Relaxed surfaces of InOBr (P4/nmm)

Miller indices refer to the conventional cell with roughly a = 4.0 Å, c = 9.4 Å. A slab's termination, or an adsorbate's site, needn't be the most stable one. Unless it was free, the lattice is the bulk crystal's, which may come from another functional.

A (001) slab (4 Br, 4 In and 4 O atoms), relaxed in r2SCAN+rVV10:
12
Lattice="3.9349 0 0 0 3.9349 0 0 0 30.4861" pbc="T T F"
Br 0.984 0.984 7.172
In 0.984 0.984 9.601
O 2.951 0.984 10.539
O 0.984 2.951 10.539
In 2.951 2.951 11.479
Br 2.951 2.951 13.91
Br 0.984 0.984 16.576
In 0.984 0.984 19.007
O 2.951 0.984 19.947
O 0.984 2.951 19.947
In 2.951 2.951 20.886
Br 2.951 2.951 23.315

A (001) slab (6 Br, 6 In and 6 O atoms), relaxed in r2SCAN+rVV10 with the first 6 atoms held:
18
Lattice="3.9349 0 0 0 3.9349 0 0 0 39.8925" pbc="T T F"
Br 0.984 0.984 16.576
In 0.984 0.984 19.007
O 2.951 0.984 19.946
O 0.984 2.951 19.946
In 2.951 2.951 20.885
Br 2.951 2.951 23.316
Br 0.984 0.984 7.172
In 0.984 0.984 9.601
O 2.951 0.984 10.539
O 0.984 2.951 10.539
In 2.951 2.951 11.479
Br 2.951 2.951 13.91
Br 0.984 0.984 25.983
In 0.984 0.984 28.414
O 2.951 0.984 29.353
O 0.984 2.951 29.353
In 2.951 2.951 30.292
Br 2.951 2.951 32.721
